Relaxed structures from a DFT study of Ga on Ge's site at the 90° Shockley partial in Ge (Fd-3m)

They can include metastable forms and reference structures, such as a clean host or a free molecule. Learned potentials proposed many of the starting structures, and made any amorphous part.

The defect in the dipole's cell (GaGe575, charge -1), relaxed in r2SCAN:
576
Lattice="19.6782 -19.7375 0.0104 21.9969 19.7375 -0.0297 0 0 16.0607" pbc="T T T"
Ge 20.503 -16.857 0.015
Ge 22.785 -16.019 0.013
Ge 15.735 -13.564 0.012
Ge 22.695 -13.561 0.009
Ge 18.054 -12.736 0.013
Ge 24.974 -12.694 0.007
Ge 11.012 -10.296 0.018
Ge 18.023 -10.269 0.009
Ge 24.947 -10.252 0.003
Ge 20.345 -9.45 0.007
Ge 20.376 -6.987 0.008
Ge 27.269 -6.995 -0.006
Ge 15.733 -6.158 0.002
Ge 22.7 -6.164 0.004
Ge 29.576 -6.193 0.016
Ge 8.61 -6.146 0.009
Ge 15.836 -3.688 0.003
Ge 22.806 -3.702 0.005
Ge 29.611 -3.747 0.025
Ge 3.825 -2.881 0.019
Ge 18.208 -2.877 0.002
Ge 25.139 -2.88 -0.004
Ge 18.524 -0.424 0.009
Ge 1.126 0.414 0.031
Ge 20.858 0.421 -0.011
Ge 35.524 2.821 0.003
Ge 7.673 2.917 -0.005
Ge 21.153 2.874 -0.001
Ge 14.36 3.022 0.016
Ge 30.621 3.585 0.038
Ge 23.501 3.705 -0.002
Ge 37.827 3.708 -0.005
Ge 16.663 3.768 0.002
Ge 30.648 6.089 0.013
Ge 16.724 6.205 0.005
Ge 23.605 6.168 -0.008
Ge 32.998 6.936 -0.011
Ge 19.031 7.009 -0.005
Ge 25.949 6.976 -0.002
Ge 25.976 9.446 -0.009
Ge 12.155 9.458 -0.012
Ge 19.047 9.458 -0.001
Ge 14.453 10.255 0.024
Ge 21.355 10.278 -0.006
Ge 28.313 10.257 0.008
Ge 21.311 12.737 -0.011
Ge 28.286 12.736 -0.006
Ge 16.721 13.507 -0.017
Ge 23.617 13.559 -0.015
Ge 23.519 16.02 -0.014
Ge 18.893 16.839 -0.014
Ge 3.492 -0.417 0.081
Ge 7.949 0.448 0.072
Ge 14.433 12.688 0.057
Ge 31.921 -2.985 0.152
Ge 13.926 0.644 0.274
Ge 32.482 -0.643 0.68
Ge 11.606 0.649 1.304
Ge 34.792 -0.63 1.723
Ge 11.044 3.002 1.841
Ge 12.197 -6.082 1.943
Ge 12.234 -3.576 1.875
Ge 24.342 0.408 1.937
Ge 8.715 7.067 1.937
Ge 17.046 -16.852 2.022
Ge 19.34 -16.014 2.024
Ge 19.235 -13.557 2.018
Ge 26.124 -13.528 1.999
Ge 14.505 -12.794 2.019
Ge 21.538 -12.732 2.015
Ge 14.505 -10.297 2.011
Ge 21.504 -10.274 2.012
Ge 28.373 -10.249 1.982
Ge 16.843 -9.462 2.02
Ge 30.685 -9.495 2.002
Ge 9.838 -9.438 2.025
Ge 23.806 -9.44 2.012
Ge 30.682 -7.076 2.009
Ge 16.877 -6.982 2.022
Ge 23.835 -6.988 2.011
Ge 9.843 -6.927 2.012
Ge 19.222 -6.169 2.018
Ge 26.145 -6.172 2.003
Ge 5.03 -3.692 2.034
Ge 19.329 -3.701 2.021
Ge 26.238 -3.719 2.005
Ge 35.221 -3.019 2.009
Ge 21.678 -2.874 2.009
Ge 28.549 -2.913 2.042
Ge 7.352 -2.829 2.043
Ge 14.679 -2.814 1.987
Ge 21.969 -0.418 1.99
Ge 28.807 -0.45 1.96
Ge 17.494 0.427 2.039
Ge 39.367 0.422 1.987
Ge 4.263 2.885 2.015
Ge 17.721 2.885 2.015
Ge 24.657 2.862 1.994
Ge 34.172 3.532 2
Ge 27.053 3.647 1.989
Ge 20.044 3.71 2.01
Ge 6.508 3.767 1.98
Ge 13.273 3.9 1.997
Ge 27.125 6.13 1.996
Ge 34.16 6.054 1.993
Ge 20.147 6.168 2.006
Ge 13.3 6.305 2.01
Ge 29.489 6.921 2.037
Ge 15.611 7.036 2.014
Ge 22.469 6.996 2.005
Ge 29.505 9.427 2.014
Ge 15.61 9.464 2.025
Ge 22.494 9.459 2.004
Ge 17.904 10.279 2.008
Ge 24.819 10.276 2.002
Ge 17.865 12.724 2.006
Ge 24.79 12.744 2
Ge 20.153 13.555 2
Ge 27.112 13.576 2.002
Ge 20.048 16.006 1.991
Ge 22.328 16.844 1.992
Ge 22.015 19.307 2.002
Ge 32.969 -6.281 2.102
Ge 15.18 -0.383 2.085
Ge 4.667 0.432 2.088
Ge 31.711 2.763 2.113
Ge 32.955 -3.857 2.161
Ge 7.082 -0.357 2.196
Ge 31.101 0.354 2.415
Ge 11.742 -0.356 3.608
Ge 35.758 0.354 3.827
Ge 11.129 -2.765 3.91
Ge 38.172 -0.436 3.934
Ge 27.664 0.382 3.938
Ge 9.887 3.854 3.861
Ge 9.873 6.277 3.921
Ge 20.513 -16.852 4.031
Ge 22.791 -16.011 4.032
Ge 15.727 -13.583 4.021
Ge 22.691 -13.56 4.024
Ge 18.048 -12.75 4.023
Ge 24.978 -12.729 4.017
Ge 11.01 -10.303 4.026
Ge 18.023 -10.283 4.022
Ge 24.938 -10.285 4.016
Ge 20.344 -9.46 4.02
Ge 27.23 -9.467 3.999
Ge 13.337 -9.428 4.008
Ge 20.378 -6.998 4.019
Ge 27.234 -7.04 4.01
Ge 13.352 -6.923 3.985
Ge 29.544 -6.308 4.013
Ge 22.698 -6.167 4.017
Ge 8.68 -6.058 4.031
Ge 15.714 -6.129 4.027
Ge 29.571 -3.902 4.027
Ge 36.334 -3.772 4.043
Ge 22.802 -3.71 4.013
Ge 15.79 -3.647 4.034
Ge 8.668 -3.535 4.024
Ge 3.796 -2.891 4.032
Ge 18.185 -2.861 4.029
Ge 25.125 -2.887 4.007
Ge 3.474 -0.426 4.037
Ge 25.351 -0.431 3.983
Ge 1.147 0.423 4.011
Ge 20.876 0.419 4.033
Ge 28.162 2.814 4.036
Ge 35.486 2.825 3.98
Ge 14.296 2.911 3.982
Ge 21.166 2.875 4.015
Ge 7.621 3.015 4.014
Ge 16.608 3.715 4.019
Ge 23.516 3.702 4.003
Ge 37.809 3.685 3.99
Ge 16.701 6.169 4.021
Ge 23.617 6.171 4.012
Ge 32.997 6.924 4.011
Ge 19.012 6.986 4.015
Ge 25.965 6.981 4.003
Ge 12.16 7.072 4.015
Ge 19.036 9.439 4.012
Ge 12.149 9.491 4.02
Ge 25.996 9.462 4.01
Ge 14.461 10.245 4.039
Ge 21.343 10.267 4.01
Ge 28.338 10.292 4.014
Ge 21.301 12.726 4.009
Ge 28.334 12.79 4.006
Ge 16.719 13.523 4.025
Ge 23.606 13.548 4.008
Ge 23.499 16.006 4
Ge 18.899 16.852 3.997
Ge 18.503 -0.408 4.086
Ge 14.036 0.448 4.064
Ge 30.608 3.575 4.148
Ge 30.642 6.081 4.081
Ge 14.449 12.667 4.075
Ge 31.8 -3.005 4.183
Ge 8.049 0.626 4.3
Ge 31.237 -0.652 4.72
Ge 10.359 0.64 5.341
Ge 28.917 -0.645 5.749
Ge 39.348 0.409 5.942
Ge 10.922 2.982 5.87
Ge 17.017 -16.864 6.033
Ge 19.32 -16.029 6.037
Ge 19.223 -13.569 6.035
Ge 26.123 -13.511 6.039
Ge 14.552 -12.741 6.028
Ge 21.528 -12.743 6.033
Ge 14.528 -10.262 6.014
Ge 21.492 -10.286 6.031
Ge 28.385 -10.259 6.001
Ge 23.796 -9.459 6.023
Ge 30.684 -9.462 6.038
Ge 9.841 -9.444 6.034
Ge 16.861 -9.447 6.026
Ge 16.892 -6.977 6.023
Ge 23.817 -7.011 6.025
Ge 30.68 -7.041 6.045
Ge 9.844 -6.938 6.034
Ge 19.234 -6.167 6.025
Ge 26.122 -6.206 6.018
Ge 12.192 -6.09 6.009
Ge 26.182 -3.77 6.02
Ge 5.013 -3.715 6.029
Ge 19.343 -3.705 6.024
Ge 12.222 -3.587 5.984
Ge 28.485 -3.023 6.008
Ge 21.691 -2.874 6.022
Ge 35.171 -2.922 6.029
Ge 7.314 -2.825 6.02
Ge 34.892 -0.453 5.952
Ge 21.986 -0.422 6.034
Ge 24.322 0.419 6.011
Ge 4.27 2.898 6.028
Ge 17.709 2.877 6.029
Ge 24.636 2.87 6.02
Ge 13.233 3.744 5.998
Ge 20.04 3.704 6.021
Ge 27.006 3.689 6.02
Ge 34.313 3.665 6.026
Ge 6.52 3.792 6.043
Ge 34.229 6.142 6.015
Ge 13.269 6.19 6.006
Ge 20.147 6.166 6.025
Ge 27.104 6.16 6.027
Ge 8.732 7.046 5.956
Ge 15.576 6.991 6.03
Ge 22.472 6.993 6.026
Ge 15.589 9.432 6.041
Ge 22.479 9.46 6.023
Ge 29.503 9.453 6.028
Ge 17.888 10.244 6.021
Ge 24.813 10.257 6.024
Ge 17.871 12.688 6.015
Ge 24.784 12.726 6.015
Ge 20.148 13.562 6.015
Ge 27.102 13.556 6.013
Ge 20.054 16.016 6.006
Ge 22.338 16.849 6.01
Ge 22.036 19.316 5.982
Ge 32.979 -6.268 6.089
Ge 32.954 -3.846 6.142
Ge 14.634 -2.813 6.067
Ge 6.803 -0.386 6.129
Ge 4.499 0.43 6.068
Ge 17.323 0.433 6.096
Ge 31.99 2.8 6.138
Ge 29.461 6.964 6.052
Ge 14.897 -0.345 6.203
Ge 32.614 0.387 6.433
Ge 10.229 -0.389 7.62
Ge 10.851 -2.802 7.915
Ge 27.947 0.345 7.851
Ge 36.039 0.381 7.925
Ge 9.89 3.842 7.911
Ge 20.504 -16.857 8.046
Ge 22.785 -16.019 8.044
Ge 15.735 -13.564 8.043
Ge 22.695 -13.56 8.04
Ge 18.053 -12.736 8.044
Ge 24.974 -12.694 8.037
Ge 11.008 -10.295 8.046
Ge 18.022 -10.269 8.04
Ge 24.948 -10.251 8.034
Ge 13.345 -9.454 8.024
Ge 20.344 -9.45 8.038
Ge 27.249 -9.434 8.009
Ge 13.377 -6.965 8.001
Ge 20.375 -6.987 8.038
Ge 27.27 -6.994 8.025
Ge 15.732 -6.158 8.032
Ge 22.7 -6.163 8.034
Ge 29.577 -6.192 8.048
Ge 8.61 -6.145 8.039
Ge 36.325 -3.799 8.011
Ge 8.528 -3.668 8.029
Ge 15.835 -3.688 8.033
Ge 22.806 -3.701 8.035
Ge 18.208 -2.878 8.032
Ge 25.138 -2.878 8.025
Ge 18.524 -0.425 8.04
Ge 25.521 -0.433 7.958
Ge 38.342 -0.437 7.986
Ge 20.858 0.42 8.019
Ge 28.206 2.814 7.987
Ge 35.525 2.82 8.034
Ge 7.673 2.918 8.025
Ge 21.154 2.872 8.033
Ge 14.361 3.022 8.046
Ge 23.504 3.702 8.023
Ge 37.827 3.707 8.026
Ge 16.663 3.769 8.034
Ge 30.647 6.09 8.044
Ge 16.73 6.206 8.037
Ge 23.598 6.158 8.047
Ge 9.867 6.264 7.965
Ge 32.996 6.936 8.019
Ge 12.166 7.038 8.009
Ge 19.035 7.016 8.037
Ge 25.94 6.982 8.032
Ge 12.161 9.459 8.017
Ge 19.061 9.467 8.018
Ge 25.986 9.456 8.045
Ge 21.365 10.274 8.047
Ge 28.318 10.256 8.033
Ge 21.307 12.722 8.009
Ge 28.289 12.736 8.028
Ge 16.725 13.504 8.016
Ge 23.614 13.553 8.028
Ge 23.521 16.014 8.018
Ge 18.897 16.833 8.016
Ge 29.611 -3.746 8.056
Ge 3.826 -2.88 8.052
Ge 3.493 -0.416 8.112
Ge 1.126 0.413 8.062
Ge 7.95 0.45 8.101
Ge 30.619 3.586 8.068
Ge 14.461 10.254 8.054
Ge 14.436 12.686 8.087
Ge 31.922 -2.986 8.184
Ge 13.926 0.644 8.305
Ge 32.483 -0.643 8.712
Ge 11.606 0.65 9.335
Ge 34.793 -0.633 9.753
Ge 12.233 -3.577 9.905
Ge 11.045 3.002 9.871
Ge 19.235 -13.557 10.048
Ge 26.125 -13.527 10.029
Ge 14.504 -12.795 10.049
Ge 21.538 -12.732 10.045
Ge 14.502 -10.297 10.041
Ge 21.504 -10.274 10.042
Ge 28.378 -10.249 10.013
Ge 16.841 -9.463 10.05
Ge 30.691 -9.495 10.032
Ge 23.806 -9.439 10.043
Ge 30.685 -7.076 10.039
Ge 23.835 -6.987 10.041
Ge 9.843 -6.927 10.043
Ge 19.221 -6.169 10.048
Ge 26.145 -6.17 10.034
Ge 12.197 -6.083 9.973
Ge 26.237 -3.716 10.036
Ge 35.224 -3.021 10.039
Ge 21.678 -2.874 10.04
Ge 14.677 -2.816 10.018
Ge 21.968 -0.419 10.02
Ge 28.806 -0.449 9.99
Ge 24.342 0.408 9.968
Ge 39.368 0.419 10.017
Ge 4.264 2.885 10.045
Ge 17.718 2.877 10.046
Ge 24.655 2.861 10.024
Ge 34.171 3.531 10.03
Ge 20.035 3.705 10.041
Ge 27.05 3.65 10.019
Ge 6.509 3.768 10.011
Ge 13.274 3.9 10.028
Ge 27.12 6.133 10.026
Ge 34.158 6.054 10.023
Ge 20.166 6.156 10.036
Ge 13.303 6.305 10.041
Ge 15.613 7.037 10.044
Ge 22.463 7.023 10.035
Ge 8.717 7.067 9.968
Ge 29.506 9.428 10.045
Ga 22.5 9.457 10.034
Ge 17.917 10.273 10.038
Ge 24.797 10.267 10.033
Ge 17.873 12.718 10.037
Ge 24.807 12.727 10.03
Ge 20.163 13.546 10.03
Ge 27.113 13.585 10.033
Ge 20.051 15.996 10.022
Ge 22.329 16.842 10.022
Ge 22.016 19.305 10.032
Ge 17.046 -16.855 10.052
Ge 19.34 -16.015 10.054
Ge 9.837 -9.438 10.056
Ge 16.876 -6.983 10.052
Ge 32.973 -6.282 10.132
Ge 5.037 -3.687 10.064
Ge 19.328 -3.701 10.051
Ge 28.549 -2.911 10.072
Ge 7.357 -2.824 10.074
Ge 15.177 -0.386 10.115
Ge 4.668 0.433 10.118
Ge 17.49 0.422 10.069
Ge 31.709 2.763 10.144
Ge 29.485 6.922 10.068
Ge 15.621 9.465 10.056
Ge 32.958 -3.859 10.192
Ge 7.086 -0.354 10.227
Ge 31.101 0.354 10.445
Ge 11.742 -0.356 11.639
Ge 11.13 -2.764 11.941
Ge 35.759 0.352 11.857
Ge 9.888 3.855 11.892
Ge 24.978 -12.728 12.047
Ge 24.939 -10.285 12.045
Ge 20.344 -9.46 12.05
Ge 27.232 -9.466 12.028
Ge 13.335 -9.429 12.04
Ge 20.377 -6.998 12.049
Ge 27.235 -7.039 12.04
Ge 13.351 -6.923 12.016
Ge 29.545 -6.307 12.043
Ge 22.697 -6.166 12.047
Ge 22.802 -3.709 12.043
Ge 25.124 -2.885 12.038
Ge 25.349 -0.428 12.015
Ge 38.173 -0.44 11.965
Ge 1.147 0.422 12.04
Ge 27.663 0.383 11.969
Ge 35.486 2.823 12.01
Ge 14.297 2.911 12.012
Ge 21.167 2.873 12.043
Ge 7.622 3.017 12.045
Ge 16.608 3.716 12.047
Ge 23.519 3.698 12.039
Ge 37.809 3.685 12.019
Ge 16.708 6.171 12.05
Ge 23.611 6.16 12.018
Ge 9.874 6.278 11.951
Ge 32.996 6.924 12.042
Ge 19.017 6.992 12.034
Ge 25.955 6.989 12.03
Ge 12.162 7.073 12.044
Ge 26.006 9.473 12.017
Ge 21.353 10.262 12.017
Ge 21.298 12.71 12.049
Ge 28.337 12.789 12.033
Ge 23.602 13.542 12.026
Ge 23.501 16 12.028
Ge 18.903 16.846 12.027
Ge 20.513 -16.852 12.061
Ge 22.791 -16.011 12.062
Ge 15.727 -13.584 12.051
Ge 22.691 -13.56 12.054
Ge 18.048 -12.751 12.053
Ge 11.007 -10.302 12.058
Ge 18.022 -10.283 12.052
Ge 8.68 -6.056 12.062
Ge 15.714 -6.13 12.058
Ge 29.571 -3.902 12.056
Ge 36.336 -3.775 12.074
Ge 15.79 -3.648 12.065
Ge 8.67 -3.534 12.054
Ge 3.796 -2.891 12.06
Ge 18.184 -2.862 12.06
Ge 3.474 -0.426 12.067
Ge 18.503 -0.409 12.116
Ge 14.036 0.448 12.094
Ge 20.876 0.418 12.064
Ge 28.16 2.815 12.065
Ge 30.641 6.082 12.11
Ge 19.051 9.447 12.053
Ge 12.155 9.492 12.051
Ge 14.469 10.244 12.07
Ge 28.344 10.291 12.05
Ge 14.452 12.666 12.106
Ge 16.724 13.52 12.053
Ge 31.801 -3.005 12.212
Ge 30.606 3.576 12.179
Ge 8.05 0.629 12.331
Ge 31.237 -0.653 12.749
Ge 10.359 0.641 13.373
Ge 28.917 -0.645 13.779
Ge 10.923 2.982 13.901
Ge 14.528 -10.262 14.045
Ge 28.385 -10.259 14.03
Ge 26.122 -6.206 14.047
Ge 12.192 -6.09 14.041
Ge 12.222 -3.587 14.015
Ge 28.485 -3.023 14.037
Ge 7.314 -2.825 14.05
Ge 34.892 -0.453 13.982
Ge 24.322 0.419 14.047
Ge 39.348 0.409 13.972
Ge 13.233 3.744 14.028
Ge 20.04 3.704 14.047
Ge 34.229 6.142 14.044
Ge 13.269 6.19 14.037
Ge 20.147 6.166 14.044
Ge 27.104 6.16 14.045
Ge 8.732 7.046 13.986
Ge 22.472 6.993 14.035
Ge 22.479 9.459 14.038
Ge 17.889 10.244 14.049
Ge 24.814 10.257 14.033
Ge 17.871 12.688 14.048
Ge 24.784 12.726 14.034
Ge 20.148 13.562 14.042
Ge 27.102 13.556 14.039
Ge 20.054 16.016 14.044
Ge 22.338 16.848 14.036
Ge 22.036 19.316 14.011
Ge 17.017 -16.864 14.062
Ge 19.32 -16.029 14.066
Ge 19.224 -13.569 14.065
Ge 26.123 -13.511 14.069
Ge 14.552 -12.741 14.058
Ge 21.528 -12.743 14.063
Ge 21.492 -10.286 14.061
Ge 23.796 -9.459 14.052
Ge 30.684 -9.462 14.067
Ge 9.841 -9.444 14.071
Ge 16.861 -9.447 14.056
Ge 16.892 -6.977 14.053
Ge 23.817 -7.011 14.055
Ge 30.68 -7.041 14.075
Ge 9.844 -6.938 14.065
Ge 32.979 -6.268 14.118
Ge 19.233 -6.166 14.055
Ge 26.182 -3.77 14.051
Ge 5.013 -3.715 14.057
Ge 19.343 -3.705 14.054
Ge 21.691 -2.874 14.053
Ge 35.171 -2.922 14.058
Ge 14.634 -2.813 14.098
Ge 21.986 -0.422 14.065
Ge 4.499 0.43 14.098
Ge 17.323 0.433 14.125
Ge 4.27 2.898 14.059
Ge 17.709 2.877 14.057
Ge 24.636 2.87 14.054
Ge 27.006 3.689 14.051
Ge 34.313 3.665 14.055
Ge 6.519 3.792 14.073
Ge 15.576 6.991 14.057
Ge 29.461 6.963 14.083
Ge 15.589 9.432 14.08
Ge 29.504 9.452 14.062
Ge 32.954 -3.846 14.172
Ge 6.803 -0.386 14.159
Ge 14.897 -0.345 14.233
Ge 31.99 2.8 14.167
Ge 32.614 0.387 14.463
Ge 10.229 -0.389 15.651
Ge 10.85 -2.803 15.946
Ge 27.948 0.344 15.881
Ge 9.889 3.841 15.942
Ge 27.248 -9.435 16.038
Ge 13.379 -6.965 16.032
Ge 36.322 -3.796 16.042
Ge 25.522 -0.436 15.99
Ge 38.34 -0.433 16.017
Ge 36.038 0.383 15.955
Ge 28.208 2.813 16.016
Ge 9.866 6.263 15.996
Ge 12.164 7.037 16.039
Ge 13.347 -9.454 16.056
Ge 8.526 -3.669 16.058
